Relaxed surfaces of MnCo2Sb (Fm-3m)

Miller indices refer to the conventional cell with roughly a = 6.0 Å. A slab's termination, or an adsorbate's site, needn't be the most stable one. Unless it was free, the lattice is the bulk crystal's, which may come from another functional.

A (110) slab (10 Co, 5 Mn and 5 Sb atoms, net moment 30.9 μB), relaxed in r2SCAN:
20
Lattice="4.2238 0 0 0 5.9734 0 0 0 22.7277" pbc="T T F"
Sb 0 2.987 7.01
Mn 0 0 7.193
Co 2.112 1.502 7.221
Co 2.112 4.471 7.221
Sb 2.112 0 9.258
Co 0 1.515 9.26
Mn 2.112 2.987 9.255
Co 0 4.458 9.26
Mn 0 0 11.364
Co 2.112 1.49 11.364
Sb 0 2.987 11.364
Co 2.112 4.483 11.364
Sb 2.112 0 13.47
Co 0 1.515 13.467
Mn 2.112 2.987 13.473
Co 0 4.458 13.467
Mn 0 0 15.535
Co 2.112 1.502 15.506
Co 2.112 4.471 15.506
Sb 0 2.987 15.717

A (331) slab (32 Co, 16 Mn and 16 Sb atoms, net moment 97 μB), relaxed in r2SCAN:
64
Lattice="8.4477 0 0 2.1119 9.2057 0 0 0 25.2432" pbc="T T F"
Mn 2.116 8.942 7.315
Sb 2.124 6.058 7.461
Sb 6.334 6.204 7.74
Co 4.15 7.481 7.733
Co 8.53 7.468 7.733
Co 4.2 4.938 8.326
Co 8.477 4.946 8.314
Mn 6.351 3.446 8.542
Mn 2.101 3.431 8.557
Co 8.449 1.92 8.888
Co 4.227 1.992 8.905
Sb 2.139 0.485 9.06
Sb 6.312 0.487 9.053
Co 6.339 8.207 9.492
Co 2.11 8.178 9.6
Mn 4.209 6.784 9.988
Mn 8.462 6.782 9.992
Co 2.11 5.353 10.254
Co 6.34 5.352 10.258
Sb 4.22 3.891 10.586
Sb 8.453 3.872 10.573
Co 2.114 2.401 10.914
Co 6.335 2.413 10.898
Mn 8.45 0.947 11.224
Mn 4.222 0.953 11.215
Co 4.222 8.747 11.579
Co 8.45 8.747 11.572
Sb 6.337 7.293 11.932
Sb 2.111 7.27 11.97
Co 4.231 5.823 12.324
Co 8.441 5.813 12.318
Mn 2.11 4.36 12.618
Mn 6.337 4.361 12.625
Co 4.217 2.898 12.919
Co 8.454 2.908 12.926
Sb 2.111 1.428 13.311
Sb 6.336 1.452 13.273
Co 2.11 9.18 13.671
Co 6.337 9.179 13.664
Mn 4.225 7.768 14.028
Mn 8.445 7.774 14.019
Co 2.113 6.308 14.345
Co 6.333 6.321 14.329
Sb 4.228 4.831 14.657
Sb 8.442 4.849 14.67
Co 2.108 3.369 14.985
Co 6.337 3.368 14.989
Mn 4.238 1.938 15.255
Mn 8.434 1.939 15.251
Co 6.338 0.544 15.643
Co 2.109 0.514 15.752
Sb 2.136 8.234 16.19
Sb 6.308 8.237 16.183
Co 4.221 6.729 16.338
Co 8.446 6.801 16.355
Mn 2.097 5.275 16.701
Mn 6.347 5.29 16.686
Co 4.248 3.783 16.917
Co 8.419 3.775 16.929
Co 4.297 1.24 17.511
Co 8.365 1.253 17.51
Sb 2.113 2.517 17.503
Sb 6.324 2.663 17.782
Mn 8.444 8.985 17.929

A (311) slab (24 Co, 12 Mn and 12 Sb atoms, net moment 76.9 μB), relaxed in r2SCAN:
48
Lattice="7.3159 0 0 2.4386 8.088 0 0 0 25.0863" pbc="T T F"
Sb 2.5 3.645 7.128
Co 7.438 4.372 7.745
Co 6.675 0.221 7.798
Mn 3.623 1.128 8.087
Mn 4.85 5.127 8.096
Co 1.188 1.814 8.494
Co 2.391 5.932 8.492
Sb 7.27 6.674 8.804
Sb 6.084 2.549 8.852
Co 4.846 7.368 9.343
Co 3.663 3.294 9.423
Mn 1.236 4.045 9.868
Mn 2.491 8.067 9.96
Co 4.871 0.743 10.295
Co 6.094 4.78 10.278
Sb 3.637 5.535 10.735
Sb 2.413 1.462 10.762
Co 7.295 2.213 11.2
Co 8.507 6.258 11.183
Mn 4.886 2.94 11.624
Mn 6.101 6.984 11.607
Co 2.446 3.677 12.106
Co 3.672 7.712 12.148
Sb 7.318 4.418 12.532
Sb 6.094 0.361 12.555
Co 4.863 5.155 12.939
Co 3.651 1.102 12.98
Mn 1.21 1.84 13.462
Mn 2.434 5.884 13.479
Co 6.117 2.567 13.887
Co 7.345 6.609 13.903
Sb 3.683 3.317 14.324
Sb 4.898 7.333 14.351
Co 0.003 -0.001 14.808
Co 1.226 4.037 14.791
Mn 6.044 4.801 15.126
Mn 4.861 0.735 15.218
Co 2.434 1.485 15.664
Co 3.689 5.499 15.744
Sb 7.329 2.231 16.235
Sb 8.581 6.193 16.282
Co 4.908 2.965 16.592
Co 6.144 6.936 16.594
Mn 2.474 3.652 17
Mn 3.685 7.74 16.99
Co 5.974 0.408 17.341
Co 6.737 4.559 17.288
Sb 3.597 1.134 17.958

A (210) slab (32 Co, 16 Mn and 16 Sb atoms, net moment 101.5 μB), relaxed in r2SCAN:
64
Lattice="5.9734 0 0 0 13.357 0 0 0 24.9656" pbc="T T F"
Co 1.705 2.218 7.339
Co 4.269 2.218 7.339
Sb 2.987 13.337 7.679
Sb 0 6.6 7.757
Mn 0 0.082 7.858
Mn 2.987 6.587 7.896
Co 1.527 4.568 8.448
Co 4.447 4.568 8.448
Co 1.501 11.431 8.547
Co 4.472 11.431 8.547
Sb 2.987 9.361 9.006
Mn 0 9.369 9.081
Sb 0 2.653 9.18
Mn 2.987 2.673 9.275
Co 1.512 0.657 9.842
Co 4.462 0.657 9.842
Co 1.493 7.345 9.795
Co 4.481 7.345 9.795
Mn 0 5.341 10.429
Sb 2.987 5.324 10.49
Sb 0 12.014 10.492
Mn 2.987 12.023 10.486
Co 1.51 10.007 11.125
Co 4.463 10.007 11.125
Co 1.484 3.344 11.192
Co 4.489 3.344 11.192
Mn 0 1.318 11.807
Sb 2.987 1.318 11.826
Sb 0 8.026 11.811
Mn 2.987 8.03 11.795
Co 1.492 6.023 12.465
Co 4.481 6.023 12.465
Co 1.495 12.676 12.5
Co 4.479 12.676 12.5
Sb 0 4.025 13.14
Mn 2.987 4.025 13.159
Mn 0 10.67 13.171
Sb 2.987 10.674 13.155
Co 1.502 1.999 13.774
Co 4.471 1.999 13.774
Co 1.477 8.692 13.841
Co 4.497 8.692 13.841
Sb 0 0.018 14.476
Mn 2.987 0.002 14.537
Mn 0 6.676 14.479
Sb 2.987 6.686 14.473
Co 1.475 4.686 15.124
Co 4.498 4.686 15.124
Co 1.494 11.354 15.171
Co 4.479 11.354 15.171
Mn 0 2.67 15.69
Sb 2.987 2.69 15.786
Mn 2.987 9.331 15.884
Sb 0 9.338 15.96
Co 1.485 7.268 16.418
Co 4.488 7.268 16.418
Co 1.46 0.775 16.517
Co 4.514 0.775 16.517
Mn 2.987 5.26 17.108
Mn 0 12.113 17.069
Sb 2.987 12.1 17.209
Sb 0 5.363 17.286
Co 1.282 3.124 17.626
Co 4.692 3.124 17.626
